Relaxed structures: Fm-3m Al(100) on Fm-3m PbSe(100)

5 cells of Al(100) on 2 of PbSe(100), with [031] along [001]; the film is strained by −2.3% and −2.3% in the plane and +2.7% along its normal. The learned potential PET-MAD placed the film on the substrate, for up to three pairs of terminations. DFT then relaxed up to 6 Å on each side of the interface, with the rest of the substrate held and the rest of the film rigid, and the same atoms of each slab alone.

The strained slab of Fm-3m Al(100) alone (Al30), relaxed in r2SCAN+rVV10:
30
Lattice="4.3452 4.3452 0 -4.3452 4.3452 0 0 0 24" pbc="T T F"
Al 0.099 2.175 6.96
Al -2.508 3.044 6.96
Al 3.575 3.913 6.96
Al 0.968 4.782 6.96
Al -1.639 5.651 6.96
Al 1.837 3.044 8.993
Al -0.77 3.913 8.993
Al -3.377 4.782 8.993
Al 2.706 5.651 8.993
Al 0.099 6.52 8.993
Al 0.099 2.175 11.008
Al -2.508 3.044 11.008
Al 3.575 3.913 11.008
Al 0.968 4.782 11.008
Al -1.639 5.651 11.008
Al 1.837 3.044 13.023
Al -0.77 3.913 13.023
Al -3.377 4.782 13.023
Al 2.706 5.651 13.023
Al 0.099 6.52 13.023
Al 0.097 2.175 15.077
Al -2.51 3.044 15.077
Al 3.574 3.913 15.077
Al 0.966 4.782 15.077
Al -1.641 5.651 15.077
Al 1.837 3.042 17.141
Al -0.771 3.911 17.141
Al -3.378 4.78 17.141
Al 2.706 5.649 17.141
Al 0.099 6.518 17.141
